Relaxed crystal structures

K2GeOS2 (C2/m), relaxed in r2SCAN:
{"group": "C2/m", "cell": {"a": 13.484, "b": 6.396, "c": 9.252, "beta": 129.75}, "sites": [["K", "4i", 0.0691, 0, 0.3199], ["K", "4i", 0.3164, 0, 0.2016], ["Ge", "4i", 0.3864, 0, 0.828], ["O", "4g", 0, 0.3001, 0], ["S", "4i", 0.206, 0, 0.7758], ["S", "4i", 0.3818, 0, 0.5915]]}

K2GeOS2 (P21/c), relaxed in r2SCAN:
{"group": "P2_1/c", "cell": {"a": 7.17, "b": 16.113, "c": 5.149, "beta": 89.2}, "sites": [["K", "4e", 0.3039, 0.3251, 0.2302], ["K", "4e", 0.7766, 0.4567, 0.2564], ["Ge", "4e", 0.7518, 0.3108, 0.7977], ["O", "4e", 0.7128, 0.2863, 0.138], ["S", "4e", 0.0309, 0.3598, 0.739], ["S", "4e", 0.525, 0.3963, 0.7264]]}

K2GeOS2 (P-1), relaxed in r2SCAN:
{"group": "P-1", "cell": {"a": 7.103, "b": 6.566, "c": 9.534, "alpha": 83.53, "beta": 131.85, "gamma": 109.49}, "sites": [["K", "2i", 0.1436, 0.1274, 0.3471], ["K", "2i", 0.5727, 0.3359, 0.1891], ["Ge", "2i", 0.7929, 0.3609, 0.8375], ["O", "2i", 0.1058, 0.3529, 0.0729], ["S", "2i", 0.4428, 0.1656, 0.794], ["S", "2i", 0.8072, 0.35, 0.6204]]}

CuGeAsSe (R3m), relaxed in r2SCAN:
{"group": "R3m", "cell": {"a": 3.948, "c": 19.324}, "sites": [["Cu", "3a", 0, 0, 0], ["Ge", "3a", 0, 0, 0.4908], ["As", "3a", 0, 0, 0.8779], ["Se", "3a", 0, 0, 0.3682]]}

CuGeAsSe (Pca21), relaxed in r2SCAN:
{"group": "Pca2_1", "cell": {"a": 6.803, "b": 7.869, "c": 6.499}, "sites": [["Cu", "4a", 0.0929, 0.6264, 0.003], ["Ge", "4a", 0.0794, 0.1218, -0.023], ["As", "4a", 0.0771, 0.1424, 0.3597], ["Se", "4a", 0.076, 0.6222, 0.372]]}

CuGeAsSe (R3m), relaxed in HSEsol:
{"group": "R3m", "cell": {"a": 3.912, "c": 19.186}, "sites": [["Cu", "3a", 0, 0, 0], ["Ge", "3a", 0, 0, 0.4896], ["As", "3a", 0, 0, 0.8768], ["Se", "3a", 0, 0, 0.3683]]}
